Relaxed structures from a DFT study of Cl at the coincidence interface of Cu(001) with TiN(001)

They can include metastable forms and reference structures, such as a clean host or a free molecule. Learned potentials proposed many of the starting structures, and made any amorphous part.

A slab (ClCu105N36Ti36), relaxed in r2SCAN with the first 31 atoms held:
178
Lattice="-7.5849 5.0566 0 -5.0566 -7.5849 0 0 0 35.75" pbc="T T F"
Ti -5.434 -5.484 12.796
N -3.381 -5.057 12.801
Ti -8.009 -3.838 12.8
Ti -3.754 -2.96 12.795
Ti -10.541 -2.147 12.797
Ti -6.322 -1.265 12.835
Ti -2.104 -0.383 12.797
N -0.001 -0.001 12.756
Ti -8.89 0.43 12.795
Ti -4.635 1.309 12.8
N -2.529 1.681 12.799
N -9.263 2.527 12.801
Ti -7.211 2.954 12.796
N -5.06 3.374 12.799
N -5.921 -3.395 12.881
N -8.451 -1.667 12.879
N -4.193 -0.863 12.879
N -6.724 0.865 12.881
Cu -6.232 -3.709 14.977
Cu -8.767 -1.352 14.977
Cu -3.877 -1.178 14.977
Cu -6.413 1.179 14.977
Cu -6.346 -6.317 15.24
Cu -1.272 -1.289 15.243
Cu -11.373 -1.241 15.243
Cu -6.299 3.787 15.24
Cu -8.835 -3.83 15.317
Cu -3.756 -3.778 15.316
Cu -8.888 1.248 15.316
Cu -3.809 1.3 15.317
Cu -6.322 -1.265 15.42
Cl -0.003 -0.002 4.074
Ti -0.002 0 6.416
N -5.485 -5.457 6.542
N -8.008 -3.79 6.508
N -3.797 -2.95 6.508
N -10.515 -2.103 6.543
N -6.323 -1.265 6.52
N -2.131 -0.427 6.543
N -8.848 0.42 6.508
N -4.638 1.261 6.508
N -7.16 2.927 6.542
Ti -7.585 -5.898 6.642
Ti -1.689 -2.527 6.642
Ti -10.956 -0.004 6.642
Ti -5.061 3.369 6.642
Ti -5.899 -3.366 6.664
Ti -8.423 -1.689 6.664
Ti -4.222 -0.841 6.664
Ti -6.746 0.836 6.664
Ti -5.471 -5.511 8.649
N -3.37 -5.057 8.601
N -5.899 -3.376 8.628
N -1.69 -2.53 8.601
Ti -10.568 -2.118 8.649
N -8.433 -1.689 8.628
N -4.212 -0.841 8.628
Ti -2.077 -0.412 8.649
N -0.002 -0.001 8.565
N -6.746 0.846 8.628
N -2.531 1.687 8.602
Ti -7.174 2.981 8.649
N -5.058 3.368 8.602
Ti -8.003 -3.788 8.658
Ti -3.801 -2.944 8.659
Ti -6.323 -1.265 8.681
Ti -8.845 0.414 8.659
Ti -4.643 1.258 8.658
Ti -5.904 -3.366 10.73
Ti -1.688 -2.526 10.704
Ti -8.423 -1.684 10.732
Ti -4.222 -0.846 10.732
Ti -10.957 -0.004 10.704
Ti -0.002 0 10.726
Ti -6.741 0.836 10.73
Ti -2.528 1.685 10.705
Ti -5.061 3.37 10.705
N -5.476 -5.479 10.763
N -8.007 -3.792 10.776
N -3.796 -2.95 10.774
N -10.536 -2.111 10.764
N -6.323 -1.265 10.805
N -2.11 -0.419 10.765
N -8.85 0.42 10.774
N -4.638 1.263 10.777
N -7.169 2.949 10.763
Cu -7.554 -5.035 16.999
Cu -5.082 -5.043 16.962
Cu -7.584 -2.554 16.998
Cu -10.1 -2.506 16.962
Cu -5.034 -2.526 16.999
Cu -2.552 -2.497 17.001
Cu -10.094 -0.032 17.002
Cu -7.612 -0.003 16.998
Cu -5.062 0.024 17.001
Cu -2.545 -0.024 16.963
Cu -0.003 -0.001 16.988
Cu -7.564 2.513 16.961
Cu -5.091 2.505 17.001
Cu -6.325 -6.327 18.77
Cu -8.862 -3.797 18.777
Cu -6.313 -3.789 18.788
Cu -3.791 -3.805 18.776
Cu -11.385 -1.262 18.768
Cu -8.847 -1.276 18.787
Cu -6.324 -1.266 18.783
Cu -3.798 -1.255 18.79
Cu -1.26 -1.269 18.772
Cu -8.855 1.277 18.777
Cu -6.335 1.26 18.79
Cu -3.782 1.268 18.779
Cu -6.32 3.798 18.77
Cu -7.583 -5.054 20.573
Cu -5.06 -5.064 20.569
Cu -10.123 -2.525 20.569
Cu -7.59 -2.535 20.576
Cu -5.053 -2.532 20.573
Cu -2.534 -2.529 20.573
Cu -10.114 -0.004 20.569
Cu -7.596 -0.001 20.573
Cu -5.059 0.005 20.57
Cu -2.522 -0.003 20.57
Cu -0.001 0.001 20.569
Cu -7.584 2.535 20.573
Cu -5.061 2.528 20.57
Cu -6.325 -1.264 22.345
Cu -6.321 -6.322 22.363
Cu -8.856 -3.792 22.354
Cu -6.32 -3.794 22.359
Cu -3.794 -3.8 22.36
Cu -11.381 -1.264 22.364
Cu -8.855 -1.268 22.364
Cu -3.796 -1.264 22.355
Cu -1.264 -1.264 22.357
Cu -8.854 1.265 22.355
Cu -6.325 1.265 22.355
Cu -3.79 1.264 22.351
Cu -6.323 3.796 22.363
Cu -7.592 -5.053 24.145
Cu -7.583 -2.531 24.145
Cu -5.059 -2.525 24.142
Cu -2.531 -2.525 24.145
Cu -7.586 -0.002 24.142
Cu -5.061 0 24.141
Cu -2.533 -0.001 24.143
Cu -7.59 2.524 24.146
Cu -5.059 2.524 24.143
Cu -5.061 -5.055 24.155
Cu -10.115 -2.53 24.155
Cu -10.113 0.001 24.154
Cu -0.004 -0.002 24.156
Cu -6.326 -6.319 25.942
Cu -8.857 -3.789 25.945
Cu -6.319 -3.796 25.946
Cu -3.795 -3.792 25.943
Cu -11.381 -1.264 25.939
Cu -8.85 -1.267 25.943
Cu -6.322 -1.266 25.938
Cu -3.795 -1.262 25.939
Cu -1.263 -1.261 25.945
Cu -8.857 1.259 25.946
Cu -6.326 1.26 25.938
Cu -3.796 1.265 25.938
Cu -6.323 3.79 25.942
Cu -7.602 -5.055 27.675
Cu -5.087 -5.032 27.706
Cu -10.091 -2.553 27.706
Cu -7.574 -2.532 27.676
Cu -5.054 -2.518 27.675
Cu -2.529 -2.515 27.675
Cu -10.093 0.026 27.706
Cu -7.578 -0.005 27.676
Cu -5.06 0 27.673
Cu -2.542 0.004 27.676
Cu -0.028 -0.027 27.704
Cu -7.59 2.515 27.677
Cu -5.065 2.516 27.674
Cu -11.384 -1.265 29.241

A slab (ClCu105N36Ti36), relaxed in r2SCAN with the first 31 atoms held:
178
Lattice="-7.5849 5.0566 0 -5.0566 -7.5849 0 0 0 35.75" pbc="T T F"
Ti -5.434 -5.484 12.796
N -3.381 -5.057 12.801
Ti -8.009 -3.838 12.8
Ti -3.754 -2.96 12.795
Ti -10.541 -2.147 12.797
Ti -6.322 -1.265 12.835
Ti -2.104 -0.383 12.797
N -0.001 -0.001 12.756
Ti -8.89 0.43 12.795
Ti -4.635 1.309 12.8
N -2.529 1.681 12.799
N -9.263 2.527 12.801
Ti -7.211 2.954 12.796
N -5.06 3.374 12.799
N -5.921 -3.395 12.881
N -8.451 -1.667 12.879
N -4.193 -0.863 12.879
N -6.724 0.865 12.881
Cu -6.232 -3.709 14.977
Cu -8.767 -1.352 14.977
Cu -3.877 -1.178 14.977
Cu -6.413 1.179 14.977
Cu -6.346 -6.317 15.24
Cu -1.272 -1.289 15.243
Cu -11.373 -1.241 15.243
Cu -6.299 3.787 15.24
Cu -8.835 -3.83 15.317
Cu -3.756 -3.778 15.316
Cu -8.888 1.248 15.316
Cu -3.809 1.3 15.317
Cu -6.322 -1.265 15.42
N -5.481 -5.48 6.497
N -8.009 -3.792 6.499
N -3.796 -2.951 6.499
N -10.537 -2.107 6.498
N -6.323 -1.265 6.511
N -2.108 -0.423 6.498
N -8.849 0.421 6.499
N -4.637 1.262 6.5
N -7.165 2.949 6.498
Ti -7.588 -5.896 6.649
Ti -1.691 -2.53 6.649
Ti -10.954 0 6.649
Ti -0.002 -0.001 6.64
Ti -5.058 3.367 6.649
Ti -5.9 -3.367 6.661
Ti -8.425 -1.689 6.661
Ti -4.22 -0.841 6.662
Ti -6.746 0.838 6.662
N -3.371 -5.058 8.605
N -5.9 -3.369 8.628
N -1.689 -2.528 8.605
N -8.426 -1.687 8.629
N -4.219 -0.842 8.629
N -0.002 0 8.594
N -6.745 0.839 8.629
N -2.529 1.686 8.606
N -5.059 3.369 8.606
Ti -5.478 -5.474 8.655
Ti -8.005 -3.791 8.66
Ti -3.796 -2.947 8.66
Ti -10.532 -2.109 8.656
Ti -6.322 -1.265 8.675
Ti -2.114 -0.421 8.656
Ti -8.849 0.417 8.66
Ti -4.64 1.262 8.66
Ti -7.167 2.945 8.655
Ti -5.904 -3.371 10.73
Ti -1.688 -2.526 10.706
Ti -8.428 -1.686 10.731
Ti -4.217 -0.844 10.731
Ti -10.957 -0.004 10.706
Ti -0.001 -0.001 10.709
Ti -6.742 0.841 10.73
Ti -2.529 1.686 10.707
Ti -5.06 3.37 10.707
N -5.477 -5.478 10.764
N -8.006 -3.791 10.775
N -3.797 -2.949 10.773
N -10.535 -2.111 10.765
N -6.323 -1.265 10.804
N -2.111 -0.42 10.765
N -8.849 0.419 10.773
N -4.639 1.261 10.776
N -7.169 2.948 10.764
Cu -7.555 -5.037 16.998
Cu -5.082 -5.044 16.961
Cu -7.585 -2.554 16.997
Cu -10.101 -2.507 16.959
Cu -5.033 -2.526 16.997
Cu -2.552 -2.499 17.002
Cu -10.094 -0.032 17
Cu -7.613 -0.004 16.999
Cu -5.063 0.025 16.999
Cu -2.546 -0.026 16.96
Cu -0.003 -0.002 16.989
Cu -7.564 2.512 16.961
Cu -5.092 2.505 17.002
Cu -6.328 -6.328 18.768
Cu -8.862 -3.797 18.774
Cu -6.315 -3.79 18.783
Cu -3.794 -3.808 18.775
Cu -11.386 -1.264 18.767
Cu -8.85 -1.277 18.786
Cu -6.325 -1.268 18.781
Cu -3.8 -1.255 18.788
Cu -1.262 -1.271 18.771
Cu -8.856 1.274 18.777
Cu -6.336 1.258 18.789
Cu -3.784 1.266 18.776
Cu -6.322 3.797 18.77
Cu -7.585 -5.054 20.569
Cu -5.064 -5.066 20.565
Cu -10.124 -2.528 20.567
Cu -7.59 -2.537 20.573
Cu -5.056 -2.536 20.569
Cu -2.539 -2.531 20.569
Cu -10.117 -0.005 20.567
Cu -7.598 -0.005 20.57
Cu -5.062 0.003 20.567
Cu -2.524 -0.004 20.567
Cu -0.003 0.002 20.566
Cu -7.586 2.533 20.569
Cu -5.06 2.526 20.567
Cu -6.325 -1.266 22.346
Cu -3.799 -1.265 22.348
Cu -8.859 1.263 22.348
Cu -6.327 1.261 22.349
Cu -3.792 1.26 22.343
Cu -6.327 -6.325 22.364
Cu -8.86 -3.792 22.357
Cu -6.322 -3.796 22.354
Cu -3.796 -3.804 22.361
Cu -11.383 -1.265 22.357
Cu -8.859 -1.27 22.359
Cu -1.268 -1.266 22.351
Cu -6.325 3.794 22.358
Cu -7.596 -5.058 24.137
Cu -5.065 -5.058 24.146
Cu -7.585 -2.532 24.136
Cu -5.061 -2.526 24.136
Cu -2.538 -2.528 24.139
Cu -7.588 -0.007 24.133
Cu -5.056 0.001 24.145
Cu -2.544 -0.008 24.148
Cu -0.012 -0.001 24.146
Cu -7.595 2.521 24.134
Cu -5.058 2.519 24.134
Cu -10.122 -2.527 24.157
Cu -10.112 -0.006 24.156
Cu -6.332 -6.31 25.949
Cu -8.844 -3.792 25.945
Cu -6.324 -3.797 25.922
Cu -3.811 -3.796 25.949
Cu -11.398 -1.252 25.939
Cu -8.838 -1.283 25.948
Cu -6.326 -1.279 25.945
Cu -1.269 -1.262 25.927
Cu -8.863 1.255 25.926
Cu -6.328 1.258 25.915
Cu -3.782 1.276 25.949
Cu -6.33 3.788 25.914
Cu -3.815 -1.281 25.953
Cu -7.633 -5.091 27.729
Cu -5.056 -5.069 27.734
Cu -10.12 -2.572 27.673
Cu -7.626 -2.481 27.731
Cu -5.026 -2.492 27.73
Cu -2.511 -2.534 27.664
Cu -10.081 0.006 27.702
Cu -7.577 0.029 27.659
Cu -5.063 0.023 27.664
Cu -2.544 -0.026 27.671
Cu -0.031 -0.039 27.696
Cu -7.594 2.522 27.659
Cu -5.093 2.518 27.657
Cu -11.335 -1.328 29.26
Cl -6.42 -3.691 29.387

A slab (ClCu104N36Ti36), relaxed in r2SCAN with the first 31 atoms held:
177
Lattice="-7.5849 5.0566 0 -5.0566 -7.5849 0 0 0 35.75" pbc="T T F"
Ti -5.434 -5.484 12.796
N -3.381 -5.057 12.801
Ti -8.009 -3.838 12.8
Ti -3.754 -2.96 12.795
Ti -10.541 -2.147 12.797
Ti -6.322 -1.265 12.835
Ti -2.104 -0.383 12.797
N -0.001 -0.001 12.756
Ti -8.89 0.43 12.795
Ti -4.635 1.309 12.8
N -2.529 1.681 12.799
N -9.263 2.527 12.801
Ti -7.211 2.954 12.796
N -5.06 3.374 12.799
N -5.921 -3.395 12.881
N -8.451 -1.667 12.879
N -4.193 -0.863 12.879
N -6.724 0.865 12.881
Cu -6.232 -3.709 14.977
Cu -8.767 -1.352 14.977
Cu -3.877 -1.178 14.977
Cu -6.413 1.179 14.977
Cu -6.346 -6.317 15.24
Cu -1.272 -1.289 15.243
Cu -11.373 -1.241 15.243
Cu -6.299 3.787 15.24
Cu -8.835 -3.83 15.317
Cu -3.756 -3.778 15.316
Cu -8.888 1.248 15.316
Cu -3.809 1.3 15.317
Cu -6.322 -1.265 15.42
N -5.481 -5.48 6.498
N -8.009 -3.792 6.499
N -3.796 -2.951 6.499
N -10.537 -2.107 6.498
N -6.322 -1.265 6.511
N -2.108 -0.423 6.498
N -8.849 0.421 6.5
N -4.637 1.262 6.5
N -7.165 2.949 6.497
Ti -1.69 -2.53 6.649
Ti -10.954 0 6.649
Ti -0.002 -0.001 6.641
Ti -2.531 1.688 6.649
Ti -5.058 3.367 6.649
Ti -5.899 -3.367 6.661
Ti -8.425 -1.689 6.662
Ti -4.22 -0.841 6.662
Ti -6.746 0.838 6.662
N -5.9 -3.369 8.629
N -1.689 -2.529 8.605
N -8.426 -1.687 8.629
N -4.219 -0.842 8.629
N -10.956 -0.002 8.605
N -0.002 -0.001 8.594
N -6.745 0.839 8.629
N -2.529 1.686 8.606
N -5.059 3.369 8.606
Ti -5.478 -5.474 8.656
Ti -8.005 -3.791 8.66
Ti -3.796 -2.947 8.66
Ti -10.532 -2.11 8.656
Ti -6.323 -1.265 8.675
Ti -2.114 -0.421 8.657
Ti -8.849 0.418 8.66
Ti -4.64 1.262 8.66
Ti -7.167 2.944 8.656
Ti -5.904 -3.371 10.73
Ti -1.688 -2.526 10.706
Ti -8.428 -1.686 10.731
Ti -4.217 -0.844 10.732
Ti -10.957 -0.004 10.707
Ti -0.002 -0.001 10.709
Ti -6.741 0.841 10.73
Ti -2.529 1.686 10.707
Ti -5.06 3.369 10.707
N -5.476 -5.478 10.764
N -8.006 -3.791 10.775
N -3.796 -2.949 10.773
N -10.535 -2.11 10.765
N -6.323 -1.265 10.804
N -2.111 -0.419 10.765
N -8.849 0.419 10.774
N -4.639 1.261 10.776
N -7.169 2.948 10.764
Cu -7.551 -5.036 16.999
Cu -5.079 -5.044 16.964
Cu -7.583 -2.556 16.996
Cu -10.099 -2.507 16.964
Cu -5.031 -2.528 16.998
Cu -2.549 -2.499 17.004
Cu -10.092 -0.033 17.004
Cu -7.611 -0.005 17
Cu -5.06 0.022 17.002
Cu -2.544 -0.026 16.963
Cu -0.001 -0.002 16.988
Cu -7.561 2.511 16.959
Cu -5.089 2.505 17.002
Cu -6.321 -6.33 18.771
Cu -8.858 -3.8 18.778
Cu -6.311 -3.789 18.789
Cu -3.788 -3.807 18.778
Cu -11.382 -1.266 18.771
Cu -8.844 -1.278 18.79
Cu -6.322 -1.271 18.782
Cu -3.796 -1.258 18.793
Cu -1.255 -1.273 18.773
Cu -8.852 1.274 18.78
Cu -6.332 1.257 18.792
Cu -3.779 1.265 18.775
Cu -6.319 3.795 18.771
Cu -7.58 -5.061 20.572
Cu -5.057 -5.066 20.567
Cu -10.118 -2.531 20.569
Cu -7.586 -2.538 20.577
Cu -5.049 -2.536 20.576
Cu -2.53 -2.531 20.576
Cu -10.109 -0.007 20.57
Cu -7.59 -0.005 20.575
Cu -5.056 0.002 20.569
Cu -2.518 -0.006 20.566
Cu -7.581 2.53 20.577
Cu -5.055 2.523 20.568
Cu -7.582 5.053 20.572
Cu -6.319 -1.27 22.345
Cu -3.786 1.258 22.348
Cu -6.315 -6.328 22.367
Cu -8.849 -3.799 22.36
Cu -6.318 -3.799 22.357
Cu -3.789 -3.804 22.362
Cu -11.379 -1.269 22.361
Cu -8.851 -1.274 22.366
Cu -3.79 -1.264 22.356
Cu -1.257 -1.267 22.36
Cu -8.846 1.262 22.358
Cu -6.32 1.262 22.364
Cu -6.315 3.786 22.361
Cu -5.053 -2.529 24.138
Cu -2.524 -2.523 24.146
Cu -7.577 -0.008 24.144
Cu -5.057 -0.01 24.142
Cu -2.524 -0.002 24.141
Cu -5.049 2.515 24.145
Cu -7.587 -5.058 24.151
Cu -5.065 -5.061 24.15
Cu -10.111 -2.543 24.15
Cu -7.571 -2.536 24.152
Cu -10.108 -0.005 24.151
Cu -7.585 2.526 24.162
Cu -7.573 5.035 24.163
Cu -3.796 -3.795 25.919
Cu -11.385 -1.274 25.915
Cu -8.85 -1.282 25.923
Cu -3.781 -1.243 25.948
Cu -8.85 1.258 25.927
Cu -3.785 1.264 25.917
Cu -6.344 -6.315 25.95
Cu -8.828 -3.822 25.965
Cu -6.339 -3.83 25.953
Cu -6.298 -1.264 25.951
Cu -1.273 -1.233 25.968
Cu -6.299 1.251 25.956
Cu -6.279 3.754 25.967
Cu -5.046 -2.566 27.643
Cu -7.562 -2.514 27.646
Cu -5.055 -5.055 27.661
Cu -10.074 -2.531 27.684
Cu -2.524 -2.534 27.656
Cu -5.107 -0.064 27.735
Cu -10.097 0.023 27.689
Cu -7.614 -0.008 27.657
Cu -2.505 0.01 27.743
Cu -7.597 2.506 27.663
Cu -5.04 2.54 27.741
Cu -7.575 5.026 27.683
Cu -11.372 -1.268 29.238
Cl -3.868 1.181 29.284

A slab (ClCu104N36Ti36), relaxed in r2SCAN with the first 31 atoms held:
177
Lattice="-7.5849 5.0566 0 -5.0566 -7.5849 0 0 0 35.75" pbc="T T F"
Ti -5.434 -5.484 12.796
N -3.381 -5.057 12.801
Ti -8.009 -3.838 12.8
Ti -3.754 -2.96 12.795
Ti -10.541 -2.147 12.797
Ti -6.322 -1.265 12.835
Ti -2.104 -0.383 12.797
N -0.001 -0.001 12.756
Ti -8.89 0.43 12.795
Ti -4.635 1.309 12.8
N -2.529 1.681 12.799
N -9.263 2.527 12.801
Ti -7.211 2.954 12.796
N -5.06 3.374 12.799
N -5.921 -3.395 12.881
N -8.451 -1.667 12.879
N -4.193 -0.863 12.879
N -6.724 0.865 12.881
Cu -6.232 -3.709 14.977
Cu -8.767 -1.352 14.977
Cu -3.877 -1.178 14.977
Cu -6.413 1.179 14.977
Cu -6.346 -6.317 15.24
Cu -1.272 -1.289 15.243
Cu -11.373 -1.241 15.243
Cu -6.299 3.787 15.24
Cu -8.835 -3.83 15.317
Cu -3.756 -3.778 15.316
Cu -8.888 1.248 15.316
Cu -3.809 1.3 15.317
Cu -6.322 -1.265 15.42
N -5.481 -5.48 6.498
N -8.008 -3.792 6.499
N -3.796 -2.951 6.499
N -10.537 -2.107 6.498
N -6.323 -1.265 6.51
N -2.108 -0.423 6.498
N -8.849 0.421 6.499
N -4.637 1.262 6.499
N -7.164 2.95 6.498
Ti -1.691 -2.53 6.649
Ti -10.955 0 6.649
Ti -0.002 -0.001 6.641
Ti -2.531 1.688 6.649
Ti -5.058 3.367 6.649
Ti -5.899 -3.368 6.661
Ti -8.425 -1.688 6.661
Ti -4.22 -0.841 6.661
Ti -6.746 0.838 6.661
N -3.371 -5.058 8.605
N -5.9 -3.369 8.628
N -1.689 -2.528 8.605
N -8.426 -1.688 8.629
N -4.219 -0.842 8.629
N -0.002 -0.001 8.594
N -6.745 0.839 8.628
N -2.53 1.686 8.606
N -5.059 3.369 8.606
Ti -5.478 -5.475 8.655
Ti -8.005 -3.792 8.66
Ti -3.796 -2.947 8.66
Ti -10.532 -2.109 8.656
Ti -6.322 -1.265 8.674
Ti -2.114 -0.421 8.656
Ti -8.849 0.417 8.66
Ti -4.64 1.262 8.66
Ti -7.167 2.944 8.655
Ti -5.904 -3.371 10.73
Ti -1.688 -2.526 10.706
Ti -8.428 -1.686 10.731
Ti -4.217 -0.844 10.732
Ti -10.957 -0.004 10.706
Ti -0.002 -0.001 10.709
Ti -6.741 0.841 10.73
Ti -2.529 1.685 10.707
Ti -5.06 3.37 10.707
N -5.477 -5.478 10.764
N -8.006 -3.791 10.775
N -3.797 -2.949 10.773
N -10.535 -2.111 10.765
N -6.323 -1.265 10.803
N -2.111 -0.42 10.765
N -8.849 0.419 10.773
N -4.639 1.261 10.775
N -7.169 2.948 10.764
Cu -7.556 -5.036 17.001
Cu -5.083 -5.044 16.962
Cu -7.586 -2.553 16.999
Cu -10.102 -2.506 16.961
Cu -5.033 -2.526 16.998
Cu -2.552 -2.499 17.004
Cu -10.095 -0.032 17.002
Cu -7.614 -0.003 16.999
Cu -5.063 0.025 16.997
Cu -2.546 -0.026 16.961
Cu -0.003 -0.001 16.99
Cu -7.565 2.514 16.963
Cu -5.093 2.507 17.002
Cu -6.329 -6.327 18.771
Cu -8.864 -3.796 18.777
Cu -6.314 -3.788 18.785
Cu -3.795 -3.806 18.778
Cu -11.387 -1.262 18.772
Cu -8.85 -1.276 18.789
Cu -6.325 -1.265 18.781
Cu -3.802 -1.253 18.788
Cu -1.264 -1.268 18.773
Cu -8.856 1.274 18.779
Cu -6.336 1.259 18.789
Cu -3.786 1.266 18.776
Cu -6.323 3.798 18.773
Cu -7.589 -5.052 20.569
Cu -5.068 -5.063 20.57
Cu -10.123 -2.527 20.571
Cu -7.589 -2.535 20.573
Cu -5.057 -2.531 20.572
Cu -2.54 -2.527 20.57
Cu -10.117 -0.001 20.571
Cu -7.596 -0.002 20.573
Cu -5.063 0.005 20.573
Cu -2.529 -0.003 20.571
Cu -0.007 0.002 20.57
Cu -7.588 2.533 20.57
Cu -5.061 2.524 20.57
Cu -6.332 -6.323 22.363
Cu -8.86 -3.791 22.361
Cu -6.326 -3.793 22.36
Cu -3.799 -3.799 22.361
Cu -11.385 -1.263 22.356
Cu -8.857 -1.268 22.358
Cu -6.325 -1.264 22.356
Cu -3.801 -1.262 22.358
Cu -1.271 -1.265 22.357
Cu -8.858 1.266 22.354
Cu -6.329 1.263 22.359
Cu -3.795 1.264 22.354
Cu -6.325 3.794 22.356
Cu -7.594 -5.057 24.146
Cu -5.064 -5.059 24.147
Cu -7.594 -2.528 24.145
Cu -5.063 -2.527 24.146
Cu -2.543 -2.53 24.144
Cu -7.591 -0.006 24.144
Cu -0.01 0.004 24.145
Cu -7.593 2.528 24.14
Cu -5.059 2.528 24.145
Cu -10.126 -2.522 24.157
Cu -10.115 -0.007 24.155
Cu -5.058 0.005 24.155
Cu -2.543 -0.005 24.158
Cu -6.329 -3.792 25.924
Cu -1.276 -1.266 25.925
Cu -8.857 1.262 25.925
Cu -6.327 1.265 25.925
Cu -6.33 3.796 25.925
Cu -6.331 -6.308 25.958
Cu -8.845 -3.79 25.957
Cu -3.815 -3.795 25.957
Cu -8.841 -1.282 25.96
Cu -6.328 -1.277 25.957
Cu -3.82 -1.281 25.961
Cu -11.402 -1.246 25.959
Cu -3.783 1.281 25.96
Cu -7.63 -5.096 27.736
Cu -5.027 -5.095 27.737
Cu -10.153 -2.527 27.671
Cu -7.633 -2.491 27.735
Cu -5.028 -2.488 27.738
Cu -2.511 -2.539 27.665
Cu -10.091 -0.002 27.67
Cu -7.582 0.027 27.666
Cu -5.064 0.032 27.671
Cu -2.539 -0.031 27.672
Cu -0.021 -0.027 27.665
Cu -7.593 2.528 27.662
Cu -5.092 2.54 27.666
Cl -6.325 -3.786 29.363
